Relaxed structures: R-3m Bi(0001) on P63/mmc K3Sb(0001)

7 cells of Bi(0001) on 4 of K3Sb(0001), with [5-4-10] along [11-20]; the film is strained by +0.8% and +0.8% in the plane and −0.9% along its normal. The learned potential PET-MAD placed the film on the substrate, for up to three pairs of terminations. DFT then relaxed up to 6 Å on each side of the interface, with the rest of the substrate held and the rest of the film rigid, and the same atoms of each slab alone.

The interface (Bi42K60Sb20), relaxed in r2SCAN+rVV10:
122
Lattice="12.0602 0 0 -6.0301 10.4444 0 0 0 50.4" pbc="T T F"
K 0.003 3.482 6.574
K 6.033 3.482 6.574
K -3.012 8.704 6.574
K 3.018 8.704 6.574
Sb 3.023 1.746 8.307
Sb 9.053 1.746 8.307
Sb 0.008 6.968 8.307
Sb 6.038 6.968 8.307
K -3.011 5.22 8.361
K 3.019 5.22 8.361
K -6.026 10.442 8.361
K 0.004 10.442 8.361
K -0.009 3.477 10.143
K 6.021 3.477 10.143
K -3.024 8.699 10.143
K 3.006 8.699 10.143
K 3.015 1.741 11.917
K 9.045 1.741 11.917
K 0 6.963 11.917
K 6.03 6.963 11.917
K 0 0 13.703
K 6.03 0 13.703
Sb 0 3.482 13.703
Sb 6.03 3.482 13.703
K -3.015 5.222 13.703
K 3.015 5.222 13.703
Sb -3.015 8.704 13.703
Sb 3.015 8.704 13.703
K 3.015 1.741 15.488
K 9.045 1.741 15.488
K 0 6.963 15.488
K 6.03 6.963 15.488
K 0 3.482 17.264
K 6.03 3.482 17.264
K -3.015 8.704 17.264
K 3.015 8.704 17.264
K 0 0 19.049
K 6.03 0 19.049
Sb 3.015 1.741 19.049
Sb 9.045 1.741 19.049
K -3.015 5.222 19.049
K 3.015 5.222 19.049
Sb 0 6.963 19.049
Sb 6.03 6.963 19.049
K 0 3.482 20.835
K 6.03 3.482 20.835
K -3.015 8.704 20.835
K 3.015 8.704 20.835
K 3.015 1.741 22.61
K 9.045 1.741 22.61
K 0 6.963 22.61
K 6.03 6.963 22.61
K 0 0 24.396
K 6.03 0 24.396
Sb 0 3.482 24.396
Sb 6.03 3.482 24.396
K -3.015 5.222 24.396
K 3.015 5.222 24.396
Sb -3.015 8.704 24.396
Sb 3.015 8.704 24.396
K 3.015 1.741 26.181
K 9.045 1.741 26.181
K 0 6.963 26.181
K 6.03 6.963 26.181
K 6.028 3.481 28.032
K 0.004 3.739 28.082
K -2.795 8.562 28.085
K 2.777 8.569 28.079
K 6.02 10.433 28.718
Sb 9.017 1.693 29.729
Sb 2.978 1.758 29.734
Sb -0.005 6.953 29.687
Sb 6.056 6.96 29.728
K -2.917 5.314 30.63
K 2.864 5.253 30.632
K 0.015 10.29 30.63
K 6.006 3.466 31.518
K -0.148 2.529 31.576
K 3.855 9.025 31.573
K -3.776 9.274 31.581
Bi 4.21 1.435 33.999
Bi 8.637 2.927 34.004
Bi 5.13 6.008 34.011
Bi -2.545 7.311 34.15
Bi 1.539 8.915 34.147
Bi 0.886 4.587 34.151
Bi 5.991 10.419 34.193
Bi 6.827 1.022 35.643
Bi 3.462 3.94 35.65
Bi -0.864 2.529 35.682
Bi 7.676 5.392 35.651
Bi 4.188 8.424 35.682
Bi -3.447 9.85 35.68
Bi -0.042 6.937 35.824
Bi 9.441 0.479 38.098
Bi 1.7 1.972 38.098
Bi 6.001 3.459 38.113
Bi -1.763 4.946 38.118
Bi 2.566 6.435 38.116
Bi 6.864 7.931 38.098
Bi -0.888 9.443 38.117
Bi 4.277 1.466 39.69
Bi 8.585 2.958 39.69
Bi 0.832 4.45 39.69
Bi 5.139 5.942 39.69
Bi -2.614 7.434 39.69
Bi 1.693 8.926 39.69
Bi 6 10.418 39.69
Bi 6.857 0.969 42.224
Bi -0.896 2.461 42.224
Bi 3.411 3.954 42.224
Bi 7.718 5.446 42.224
Bi -0.035 6.938 42.224
Bi 4.272 8.43 42.224
Bi -3.481 9.922 42.224
Bi 9.444 0.47 43.808
Bi 1.691 1.962 43.808
Bi 5.998 3.454 43.808
Bi -1.755 4.946 43.808
Bi 2.552 6.438 43.808
Bi 6.859 7.93 43.808
Bi -0.894 9.422 43.808

The strained slab of R-3m Bi(0001) alone (Bi42), relaxed in r2SCAN+rVV10:
42
Lattice="12.0602 0 0 -6.0301 10.4444 0 0 0 23.04" pbc="T T F"
Bi 4.259 1.46 6.633
Bi 8.567 2.952 6.633
Bi 0.814 4.444 6.633
Bi 5.121 5.936 6.633
Bi -2.632 7.428 6.633
Bi 1.675 8.92 6.633
Bi 5.982 10.412 6.633
Bi 6.844 0.964 8.236
Bi -0.909 2.455 8.236
Bi 3.398 3.948 8.236
Bi 7.705 5.44 8.236
Bi -0.048 6.932 8.236
Bi 4.259 8.424 8.236
Bi -3.493 9.916 8.236
Bi 9.437 0.469 10.702
Bi 1.684 1.961 10.702
Bi 5.991 3.453 10.702
Bi -1.762 4.945 10.702
Bi 2.546 6.437 10.702
Bi 6.853 7.929 10.702
Bi -0.9 9.421 10.702
Bi 4.266 1.462 12.288
Bi 8.574 2.954 12.288
Bi 0.821 4.446 12.288
Bi 5.128 5.938 12.288
Bi -2.625 7.43 12.288
Bi 1.682 8.922 12.288
Bi 5.989 10.414 12.288
Bi 6.846 0.966 14.822
Bi -0.907 2.458 14.822
Bi 3.4 3.95 14.822
Bi 7.707 5.442 14.822
Bi -0.046 6.934 14.822
Bi 4.261 8.426 14.822
Bi -3.491 9.918 14.822
Bi 9.433 0.466 16.406
Bi 1.68 1.958 16.406
Bi 5.987 3.45 16.406
Bi -1.766 4.942 16.406
Bi 2.541 6.434 16.406
Bi 6.849 7.926 16.406
Bi -0.904 9.418 16.406
